Relaxed structures from a DFT study of these cases:
- the reaction Al(NH3)* + NH3(g) → Al(NH3)2* at a top Al atom (originally bonded to 3 F and 3 O) on fluorinated α-Al2O3(0001), with 10.2 F per nm²
- the reaction Al(NH3)2* + 3 F* → Al vacancy + AlF3(NH3)2(g) at a top Al atom (originally bonded to 3 F and 3 O) on fluorinated α-Al2O3(0001), with 10.2 F per nm²
- the reaction Al* + 3 F* → Al vacancy + AlF3(g) at a top Al atom (originally bonded to 3 F and 3 O) on fluorinated α-Al2O3(0001), with 10.2 F per nm²
- the reaction Al* + 3 F* + 2 NH3(g) → Al vacancy + AlF3(NH3)2(g) at a top Al atom (originally bonded to 3 F and 3 O) on fluorinated α-Al2O3(0001), with 10.2 F per nm²
- a top Al atom (originally bonded to 3 F and 3 O) carrying 1 NH3 on fluorinated α-Al2O3(0001), with 10.2 F per nm²
- a top Al atom (originally bonded to 3 F and 3 O) carrying 2 NH3 on fluorinated α-Al2O3(0001), with 10.2 F per nm²

They can include metastable forms and reference structures, such as a clean host or a free molecule. Learned potentials proposed many of the starting structures, and made any amorphous part.

A slab (Al56F28H6N2O70), relaxed in r2SCAN+rVV10 with the first 42 atoms held:
162
Lattice="12.5758 0 0 -6.2879 10.891 0 0 0 30" pbc="T T F"
F 8.126 1.446 6.001
F 3.639 3.002 6.001
F -0.848 4.56 6
F 7.23 6.113 6.001
F 2.74 7.672 6
F -1.755 9.225 6
F 6.331 10.783 6
Al 0.031 0.167 7.603
Al 8.114 1.724 7.604
Al 3.624 3.28 7.603
Al -0.867 4.836 7.604
Al 7.217 6.391 7.604
Al 2.726 7.947 7.604
Al -1.766 9.503 7.603
F 8.436 0.029 8.319
F 3.944 1.584 8.319
F -0.547 3.14 8.318
F 7.538 4.697 8.318
F 3.046 6.253 8.318
F -1.445 7.808 8.318
F 6.639 9.364 8.318
O 11.106 0.622 8.385
O 1.325 1.072 8.357
O 6.614 2.178 8.385
O 9.409 2.628 8.357
O 2.123 3.734 8.385
O 4.918 4.184 8.357
O -2.368 5.29 8.385
O 0.427 5.74 8.357
O 5.716 6.846 8.385
O -4.065 7.295 8.357
O 1.225 8.402 8.385
O 4.02 8.852 8.357
O -3.267 9.957 8.384
O -0.472 10.407 8.357
Al 5.508 1.033 9.221
Al 1.017 2.589 9.221
Al 9.102 4.145 9.221
Al 4.61 5.701 9.221
Al 0.118 7.257 9.221
Al -4.372 8.813 9.221
Al 3.712 10.369 9.221
Al 2.671 0.476 9.542
Al 10.749 2.029 9.539
Al 6.252 3.582 9.548
Al 1.766 5.133 9.546
Al -2.73 6.694 9.536
Al 5.358 8.247 9.539
Al 0.867 9.807 9.538
O 4.301 0.106 10.47
O 6.818 0.521 10.5
O 9.619 0.907 10.478
O -0.202 1.668 10.469
O 2.325 2.081 10.491
O 5.13 2.453 10.478
O 7.881 3.223 10.467
O 10.41 3.638 10.484
O 0.623 4.008 10.478
O 3.386 4.777 10.464
O 5.914 5.199 10.473
O 8.711 5.571 10.468
O -1.11 6.336 10.463
O 1.42 6.746 10.475
O 4.219 7.125 10.461
O 6.984 7.895 10.461
O -3.065 8.305 10.482
O -0.273 8.684 10.467
O 2.497 9.446 10.46
O 5.021 9.869 10.492
O -4.752 10.242 10.472
Al 0.03 0.02 11.293
Al 8.091 1.573 11.315
Al 3.612 3.123 11.323
Al -0.896 4.682 11.292
Al 7.186 6.232 11.294
Al 2.707 7.778 11.279
Al -1.783 9.346 11.283
Al 5.401 1.05 11.85
Al 0.894 2.605 11.838
Al 8.937 4.174 11.818
Al 4.469 5.691 11.824
Al -0.017 7.235 11.807
Al -4.497 8.803 11.811
Al 3.602 10.358 11.8
O 8.405 0.156 12.644
O 11.192 0.518 12.644
O 3.882 1.672 12.643
O 9.181 2.529 12.634
O 4.701 4.057 12.626
O 7.428 4.808 12.642
O 0.196 5.589 12.616
O 2.954 6.351 12.65
O 5.761 6.748 12.616
O 8.296 7.159 12.627
O 1.271 8.286 12.583
O 3.803 8.706 12.634
O 6.574 9.482 12.64
O -3.191 9.845 12.612
O 1.081 0.963 12.672
O 6.711 2.042 12.679
O -0.638 3.207 12.693
O 2.192 3.6 12.654
O -2.314 5.144 12.65
O -1.516 7.909 12.658
O -0.673 10.274 12.703
Al 2.715 0.552 13.516
Al 10.72 2.089 13.47
Al 0.974 9.899 13.478
Al 1.814 5.19 13.634
Al -2.68 6.774 13.602
Al 5.432 8.342 13.564
Al 6.294 3.665 13.657
Al 3.554 3.112 13.939
Al -0.955 4.667 13.888
Al 7.083 6.246 13.875
Al 2.579 7.759 13.855
Al -1.878 9.304 13.88
Al 6.2 10.86 13.909
Al 8.079 1.615 13.966
F 7.013 0.389 14.705
F 5.11 2.739 14.725
F 0.577 4.269 14.741
F 8.664 5.688 14.684
O 1.467 6.674 14.723
O 6.783 7.78 14.731
O -3.023 8.227 14.735
O 2.219 9.288 14.675
O 5.054 9.74 14.716
F -2.239 10.792 14.716
O 9.703 1.104 14.848
O 2.53 1.922 14.76
O 7.703 3.143 14.797
O 10.529 3.494 14.849
O 3.188 4.653 14.773
O 5.993 5.151 14.761
O -1.329 6.183 14.754
F 4.139 7.25 14.807
F -0.372 8.803 14.874
O -4.823 10.518 14.886
O -0.336 1.464 15.103
Al 3.5 10.247 15.336
Al 4.475 5.557 15.51
Al -0.037 7.1 15.484
Al -4.54 8.779 15.457
Al 8.923 4.029 15.684
Al 1.34 1.238 15.753
Al 10.934 2.198 16.197
H 0.057 4.122 16.652
F 9.338 2.66 16.862
F 9.167 5.079 16.966
F 3.368 10.051 16.994
F 4.43 5.785 17.133
F -0.047 7.075 17.128
F -4.582 8.971 17.098
N -0.682 3.689 17.204
F 1.329 1.483 17.392
H -1.359 4.435 17.4
H 10.734 0.139 17.737
N 11.194 1.057 17.806
H -0.401 0.92 18.048
H -0.247 3.442 18.087
H 10.742 1.522 18.589

A slab (Al56F28H6N2O70), relaxed in r2SCAN+rVV10 with the first 42 atoms held:
162
Lattice="12.5758 0 0 -6.2879 10.891 0 0 0 30" pbc="T T F"
F 8.126 1.446 6.001
F 3.639 3.002 6.001
F -0.848 4.56 6
F 7.23 6.113 6.001
F 2.74 7.672 6
F -1.755 9.225 6
F 6.331 10.783 6
Al 0.031 0.167 7.603
Al 8.114 1.724 7.604
Al 3.624 3.28 7.603
Al -0.867 4.836 7.604
Al 7.217 6.391 7.604
Al 2.726 7.947 7.604
Al -1.766 9.503 7.603
F 8.436 0.029 8.319
F 3.944 1.584 8.319
F -0.547 3.14 8.318
F 7.538 4.697 8.318
F 3.046 6.253 8.318
F -1.445 7.808 8.318
F 6.639 9.364 8.318
O 11.106 0.622 8.385
O 1.325 1.072 8.357
O 6.614 2.178 8.385
O 9.409 2.628 8.357
O 2.123 3.734 8.385
O 4.918 4.184 8.357
O -2.368 5.29 8.385
O 0.427 5.74 8.357
O 5.716 6.846 8.385
O -4.065 7.295 8.357
O 1.225 8.402 8.385
O 4.02 8.852 8.357
O -3.267 9.957 8.384
O -0.472 10.407 8.357
Al 5.508 1.033 9.221
Al 1.017 2.589 9.221
Al 9.102 4.145 9.221
Al 4.61 5.701 9.221
Al 0.118 7.257 9.221
Al -4.372 8.813 9.221
Al 3.712 10.369 9.221
Al 2.67 0.476 9.542
Al 10.749 2.029 9.54
Al 6.253 3.582 9.548
Al 1.766 5.133 9.547
Al -2.729 6.694 9.537
Al 5.358 8.248 9.539
Al 0.867 9.807 9.539
O 4.301 0.106 10.47
O 6.818 0.521 10.499
O 9.619 0.906 10.478
O -0.202 1.668 10.469
O 2.325 2.082 10.491
O 5.13 2.453 10.478
O 7.881 3.223 10.467
O 10.41 3.638 10.484
O 0.622 4.008 10.478
O 3.386 4.777 10.464
O 5.915 5.199 10.473
O 8.711 5.571 10.468
O -1.11 6.336 10.462
O 1.42 6.746 10.474
O 4.219 7.125 10.461
O 6.984 7.895 10.461
O -3.065 8.305 10.482
O -0.273 8.683 10.467
O 2.498 9.446 10.46
O 5.021 9.869 10.492
O -4.752 10.242 10.472
Al 0.03 0.02 11.294
Al 8.091 1.572 11.315
Al 3.611 3.123 11.323
Al -0.896 4.682 11.293
Al 7.186 6.232 11.294
Al 2.707 7.778 11.279
Al -1.783 9.347 11.283
Al 0.894 2.605 11.838
Al 8.937 4.174 11.818
Al 4.469 5.69 11.824
Al -0.018 7.235 11.807
Al -4.497 8.803 11.811
Al 3.602 10.358 11.8
Al 5.4 1.051 11.85
O 8.404 0.156 12.644
O 11.192 0.518 12.644
O 3.881 1.672 12.643
O 9.181 2.529 12.634
O 4.701 4.057 12.625
O 7.427 4.808 12.641
O 0.196 5.588 12.616
O 2.953 6.351 12.65
O 5.76 6.748 12.616
O 8.296 7.158 12.627
O 1.271 8.286 12.582
O 3.803 8.706 12.633
O 6.574 9.482 12.64
O -3.191 9.845 12.612
O 1.081 0.962 12.672
O 6.711 2.042 12.678
O -0.638 3.206 12.693
O 2.192 3.6 12.654
O -2.315 5.144 12.65
O -1.517 7.908 12.658
O -0.673 10.273 12.703
Al 2.715 0.551 13.517
Al 10.719 2.088 13.469
Al 0.973 9.898 13.478
Al 1.815 5.19 13.634
Al -2.68 6.774 13.603
Al 5.431 8.341 13.564
Al 6.294 3.665 13.658
Al 3.554 3.112 13.94
Al -0.955 4.666 13.887
Al 7.083 6.246 13.875
Al 2.579 7.759 13.855
Al -1.878 9.304 13.88
Al 6.2 10.86 13.91
Al 8.078 1.615 13.966
F 7.013 0.389 14.705
F 5.11 2.738 14.725
F 0.577 4.269 14.741
F 8.664 5.688 14.684
O 1.467 6.674 14.723
O 6.782 7.779 14.731
O -3.023 8.227 14.735
O 2.219 9.288 14.675
O 5.053 9.74 14.716
F -2.239 10.791 14.716
O 9.703 1.104 14.847
O 2.53 1.922 14.761
O 7.703 3.143 14.797
O 10.529 3.493 14.849
O 3.189 4.653 14.775
O 5.993 5.151 14.76
O -1.329 6.183 14.754
F 4.139 7.25 14.805
F -0.373 8.803 14.874
O -4.824 10.518 14.887
O -0.336 1.464 15.104
Al 3.499 10.247 15.336
Al 4.476 5.559 15.51
Al -0.037 7.1 15.484
Al -4.541 8.778 15.457
Al 8.924 4.029 15.683
Al 1.34 1.238 15.754
Al 10.935 2.198 16.198
H 0.055 4.121 16.652
F 9.337 2.658 16.861
F 9.172 5.078 16.966
F 3.367 10.054 16.994
F 4.443 5.798 17.132
F -0.043 7.074 17.128
F -4.585 8.97 17.098
N -0.686 3.691 17.203
F 1.329 1.484 17.393
H -1.364 4.437 17.392
H 10.739 0.138 17.738
N 11.196 1.058 17.807
H -0.4 0.926 18.052
H -0.254 3.449 18.09
H 10.739 1.521 18.589
